Relaxed point defects in MgBeSi2P4 (I-4)

Each is one defect in a periodic cell, named by the atoms that it adds and removes. Nearby atoms may have rearranged, and its site needn't be the most stable one. Unless it was free, the lattice is the bulk crystal's, which may come from another functional.

Al in place of one P atom (AlBe6Mg6P23Si12, charge -2), relaxed in r2SCAN:
48
Lattice="2.6839 -8.0517 -5.2096 2.6839 8.0517 -5.2096 8.0517 -2.6839 5.2096" pbc="T T T"
Mg 5.394 -0.018 -10.314
Be 5.39 -2.676 -7.822
P 9.5 -1.266 -6.69
Al 6.43 1.381 -6.749
P 4.093 4.113 -6.663
P 6.61 -4.108 -6.606
P 4.122 -1.274 -6.602
Si 5.384 -5.367 -5.204
Mg 8.056 -2.636 -5.23
Si 10.679 -0.025 -5.249
Mg 2.752 2.666 -5.19
Si 5.369 5.276 -5.213
Si 5.357 0.007 -5.142
P 6.674 -6.596 -3.867
P 4.134 -4.104 -3.859
P 11.981 -1.173 -3.852
P 9.487 -4.107 -3.82
P 6.618 -1.248 -3.77
P 9.468 1.237 -3.814
P 6.653 4.082 -3.8
P 4.168 6.522 -3.846
P 4.064 1.179 -3.716
Be 2.532 -5.187 -2.773
Si 5.353 -8.024 -2.629
Be 8.068 -5.364 -2.634
Si 5.4 -2.724 -2.589
Si 10.78 -2.658 -2.606
Be 8.07 -0.005 -2.608
Si 5.372 2.66 -2.587
Si 10.705 2.702 -2.59
Be 8.045 5.352 -2.596
Be 2.664 -0.022 -2.538
P 9.26 -6.802 -1.409
P 6.874 -3.967 -1.376
P 3.924 -1.493 -1.373
P 9.322 -1.403 -1.389
P 1.428 1.413 -1.354
P 6.845 1.412 -1.382
P 9.278 3.975 -1.369
Mg 5.387 -5.403 -0.03
Mg 10.719 -5.372 -0.022
Si 8.092 -2.683 -0.009
Mg 5.377 -0.029 -0.014
Si 8.061 2.693 0.015
P 9.319 -3.92 1.412
P 6.805 -1.477 1.393
P 9.321 1.436 1.4
Si 8.048 -0.015 2.619

Al in place of one P atom (AlBe6Mg6P23Si12), relaxed in r2SCAN:
48
Lattice="2.6839 -8.0517 -5.2096 2.6839 8.0517 -5.2096 8.0517 -2.6839 5.2096" pbc="T T T"
Be 5.447 -2.667 -7.807
Al 6.086 0.923 -7.025
P 9.572 -1.299 -6.679
P 4.449 -0.926 -6.66
P 4.044 4.073 -6.661
P 6.625 -4.049 -6.528
Mg 2.847 -2.524 -5.348
Mg 7.757 2.418 -5.314
Si 5.339 5.27 -5.264
Si 5.376 -5.351 -5.189
Mg 8.107 -2.602 -5.17
Mg 2.709 2.646 -5.139
Si 5.538 0.145 -4.818
P 4.096 -4.07 -3.874
P 11.998 -1.164 -3.874
P 9.409 1.196 -3.872
P 6.607 4.057 -3.851
P 4.147 6.534 -3.888
P 6.667 -6.593 -3.849
P 9.524 -4.094 -3.775
P 6.683 -1.3 -3.627
P 4.057 1.235 -3.605
Si 5.442 -8.143 -2.685
Be 2.557 -5.169 -2.743
Si 10.691 2.668 -2.658
Be 8.057 -5.357 -2.602
Si 10.765 -2.591 -2.607
Si 5.369 -2.76 -2.537
Be 2.634 -0.037 -2.525
Be 8.1 -0.008 -2.524
Si 5.367 2.715 -2.508
P 9.329 -6.732 -1.404
P 3.898 -1.492 -1.379
P 1.44 1.442 -1.369
P 9.283 3.948 -1.426
P 6.742 -4.087 -1.319
P 9.284 -1.453 -1.331
P 6.851 1.436 -1.346
Si 8.042 -8.026 -0.072
Si 8.028 -2.753 0.015
Mg 5.37 -0.032 -0.022
Si 8.085 2.711 0.028
Mg 10.734 5.349 -0.005
P 9.338 -3.954 1.374
P 6.806 -1.47 1.387
P 9.345 1.483 1.439
Be 5.39 -2.724 2.561
Si 8.059 0.006 2.61

Al in place of one P atom (AlBe6Mg6P23Si12, charge +2), relaxed in r2SCAN:
48
Lattice="2.6839 -8.0517 -5.2096 2.6839 8.0517 -5.2096 8.0517 -2.6839 5.2096" pbc="T T T"
Be 5.46 -2.689 -7.805
Al 5.988 0.743 -7.222
P 9.568 -1.266 -6.627
P 4.365 -1.023 -6.603
P 4.033 4.098 -6.592
P 6.634 -4.028 -6.523
Mg 7.808 2.408 -5.344
Si 5.401 5.276 -5.254
Si 5.406 -5.367 -5.221
Mg 2.807 -2.593 -5.247
Mg 8.094 -2.59 -5.147
Mg 2.644 2.66 -5.122
Si 5.406 0.237 -4.882
P 6.731 -6.564 -3.874
P 9.462 1.177 -3.865
P 6.641 4.035 -3.859
P 4.199 6.526 -3.865
P 4.161 -4.143 -3.79
P 9.52 -4.077 -3.771
P 12.087 -1.241 -3.756
P 6.66 -1.194 -3.713
P 4.004 1.287 -3.586
Be 2.434 -4.929 -2.872
Si 5.524 -8.102 -2.777
Be 8.065 -5.309 -2.59
Si 5.379 -2.663 -2.544
Si 10.724 -2.626 -2.54
Be 2.611 -0.016 -2.514
Be 8.081 0.014 -2.54
Si 5.37 2.73 -2.506
P 9.347 -6.712 -1.408
P 3.888 -1.449 -1.388
P 1.427 1.46 -1.361
P 6.86 1.454 -1.36
P 9.261 3.964 -1.414
P 6.74 -4.029 -1.341
P 9.251 -1.44 -1.331
Si 8.116 -7.99 -0.061
Si 8.019 -2.737 0.034
Mg 0.047 -0.07 -0.037
Mg 5.415 -0.037 -0.047
Si 8.074 2.719 0.035
P 9.333 -3.937 1.401
P 6.801 -1.458 1.406
P 9.337 1.513 1.449
Si 7.99 -5.352 2.558
Be 5.382 -2.72 2.55
Si 8.064 0.02 2.602

Al in place of one P atom (AlBe6Mg6P23Si12, charge +4), loosely relaxed in r2SCAN:
48
Lattice="2.6839 -8.0517 -5.2096 2.6839 8.0517 -5.2096 8.0517 -2.6839 5.2096" pbc="T T T"
Be 5.427 -2.702 -7.781
P 6.623 -4.105 -6.582
P 9.627 -1.403 -6.614
P 4.282 -1.183 -6.65
P 4.103 4.092 -6.615
Al 5.336 2.448 -5.418
Si 5.368 -5.404 -5.258
Mg 2.777 -2.655 -5.286
Mg 8.067 -2.696 -5.173
Si 5.41 -0.016 -5.139
P 6.625 3.946 -3.996
P 9.427 1.11 -3.889
P 4.176 -4.14 -3.826
P 9.528 -4.104 -3.792
P 6.689 -1.206 -3.789
P 12.064 -1.247 -3.8
P 4.072 1.223 -3.766
P 4.188 6.559 -3.813
P 6.643 -6.526 -3.741
Si 5.817 -8.347 -2.914
Be 2.534 -5.074 -2.904
Si 10.618 2.648 -2.738
Be 8.148 -5.326 -2.579
Si 5.403 -2.667 -2.621
Si 10.782 -2.667 -2.586
Be 2.554 -0.072 -2.582
Be 8.066 -0.029 -2.571
Si 5.376 2.656 -2.504
P 9.316 -6.786 -1.402
P 6.816 -3.96 -1.426
P 9.278 -1.478 -1.407
P 3.932 -1.401 -1.447
P 1.444 1.405 -1.42
P 6.856 1.41 -1.373
P 9.327 3.891 -1.397
Mg 5.443 -5.676 -0.346
Si 2.723 -2.655 -0.073
Si 8.138 -8.09 -0.034
Si 8.059 -2.73 -0.006
Mg 0.052 -0.03 -0.002
Mg 5.401 -0.023 0.006
Si 8.059 2.693 0.028
Mg 10.526 -0.012 0.058
P 9.309 -4.003 1.361
P 6.835 -1.473 1.375
P 9.309 1.51 1.46
Be 5.56 -2.769 2.562
Si 8.062 0.002 2.608

Al in place of one P atom (AlBe6Mg6P23Si12, charge -1, atomic moments summing to 0.2 μB), loosely relaxed in r2SCAN:
48
Lattice="2.6839 -8.0517 -5.2096 2.6839 8.0517 -5.2096 8.0517 -2.6839 5.2096" pbc="T T T"
Mg 5.383 -0.014 -10.377
Be 5.459 -2.656 -7.796
Al 6.064 0.923 -7.079
P 9.562 -1.295 -6.7
P 4.041 4.069 -6.669
P 4.444 -0.939 -6.636
P 6.62 -4.049 -6.531
Mg 7.725 2.375 -5.364
Mg 2.845 -2.517 -5.347
Si 5.346 5.237 -5.254
Si 5.374 -5.357 -5.189
Mg 8.099 -2.595 -5.176
Mg 2.713 2.649 -5.135
Si 5.587 0.194 -4.803
P 6.666 -6.591 -3.851
P 4.098 -4.071 -3.88
P 11.988 -1.141 -3.887
P 9.389 1.212 -3.883
P 6.633 4.026 -3.866
P 4.166 6.511 -3.893
P 9.515 -4.087 -3.776
P 6.687 -1.295 -3.618
P 4.053 1.231 -3.606
Be 2.556 -5.159 -2.752
Si 5.414 -8.12 -2.686
Be 8.06 -5.351 -2.598
Si 10.784 -2.585 -2.614
Si 10.671 2.673 -2.65
Si 5.379 -2.77 -2.539
Be 2.637 -0.037 -2.515
Be 8.104 -0.007 -2.523
Si 5.372 2.709 -2.515
P 9.321 -6.738 -1.397
P 3.898 -1.507 -1.372
P 1.436 1.436 -1.363
P 9.284 3.964 -1.405
P 6.748 -4.087 -1.304
P 9.299 -1.447 -1.341
P 6.858 1.433 -1.344
Si 8.017 -8.031 -0.072
Si 8.038 -2.75 0.011
Mg 5.368 -0.031 -0.021
Si 8.082 2.715 0.036
P 9.333 -3.955 1.384
P 6.806 -1.473 1.388
P 9.349 1.487 1.445
Be 5.392 -2.735 2.563
Si 8.058 0.005 2.612

Al in place of one P atom (AlBe6Mg6P23Si12, charge +1, atomic moments summing to 0.4 μB), loosely relaxed in r2SCAN:
48
Lattice="2.6839 -8.0517 -5.2096 2.6839 8.0517 -5.2096 8.0517 -2.6839 5.2096" pbc="T T T"
Be 5.458 -2.666 -7.806
Al 6.038 0.853 -7.104
P 9.555 -1.264 -6.66
P 4.413 -0.959 -6.634
P 4.042 4.08 -6.621
P 6.631 -4.029 -6.523
Mg 2.825 -2.553 -5.301
Mg 7.787 2.409 -5.31
Si 5.369 5.278 -5.257
Si 5.388 -5.349 -5.209
Mg 8.104 -2.589 -5.158
Mg 2.672 2.659 -5.123
Si 5.478 0.195 -4.833
P 6.704 -6.571 -3.876
P 9.435 1.189 -3.861
P 6.625 4.054 -3.853
P 4.167 6.542 -3.884
P 4.126 -4.094 -3.837
P 9.524 -4.082 -3.774
P 12.027 -1.2 -3.842
P 6.674 -1.248 -3.661
P 4.028 1.268 -3.592
Be 2.498 -5.071 -2.808
Si 5.477 -8.102 -2.749
Si 10.687 2.681 -2.651
Be 8.061 -5.329 -2.599
Si 10.745 -2.599 -2.579
Si 5.374 -2.712 -2.535
Be 2.622 -0.027 -2.521
Be 8.09 0.007 -2.525
Si 5.365 2.732 -2.507
P 9.333 -6.717 -1.407
P 3.893 -1.467 -1.382
P 1.436 1.454 -1.368
P 6.854 1.458 -1.353
P 9.27 3.963 -1.429
P 6.74 -4.059 -1.328
P 9.269 -1.444 -1.328
Si 8.074 -8.005 -0.065
Si 8.02 -2.741 0.026
Mg 0.018 -0.038 -0.031
Mg 5.396 -0.031 -0.04
Si 8.085 2.722 0.03
P 9.332 -3.944 1.387
P 6.806 -1.452 1.399
P 9.342 1.509 1.448
Be 5.38 -2.707 2.553
Si 8.065 0.023 2.61

Al in place of one P atom (AlBe6Mg6P23Si12, charge +3, atomic moments summing to 0.5 μB), loosely relaxed in r2SCAN:
48
Lattice="2.6839 -8.0517 -5.2096 2.6839 8.0517 -5.2096 8.0517 -2.6839 5.2096" pbc="T T T"
Be 5.452 -2.697 -7.781
Al 5.946 0.626 -7.35
P 9.606 -1.297 -6.591
P 4.311 -1.064 -6.588
P 4.024 4.125 -6.59
P 6.641 -4.036 -6.528
Mg 7.807 2.403 -5.395
Si 5.406 -5.368 -5.225
Mg 2.783 -2.625 -5.205
Mg 8.086 -2.606 -5.138
Si 5.353 0.15 -4.904
P 9.457 1.187 -3.869
P 6.633 4.059 -3.886
P 6.735 -6.537 -3.838
P 4.166 -4.156 -3.771
P 9.512 -4.079 -3.761
P 4.208 6.574 -3.801
P 6.663 -1.189 -3.716
P 12.084 -1.249 -3.726
P 4.017 1.315 -3.638
Be 2.44 -4.938 -2.842
Si 5.632 -8.134 -2.749
Be 8.088 -5.307 -2.563
Si 5.378 -2.665 -2.543
Si 10.696 -2.627 -2.526
Be 2.624 -0.012 -2.544
Be 8.073 0.025 -2.542
Si 5.377 2.733 -2.522
P 9.355 -6.722 -1.396
P 3.893 -1.417 -1.398
P 1.449 1.46 -1.377
P 6.852 1.464 -1.363
P 9.26 3.965 -1.409
P 6.743 -4.009 -1.334
P 9.233 -1.424 -1.335
Si 2.712 -2.74 -0.064
Mg 0.049 -0.054 -0.059
Si 8.13 -7.985 -0.042
Si 8.018 -2.721 0.04
Mg 5.422 -0.032 -0.038
Si 8.068 2.725 0.04
Mg 10.676 0 0.067
P 9.326 -3.922 1.4
P 6.802 -1.446 1.42
P 9.337 1.526 1.449
Be 5.4 -2.734 2.534
Si 7.986 -5.337 2.552
Si 8.077 0.028 2.603
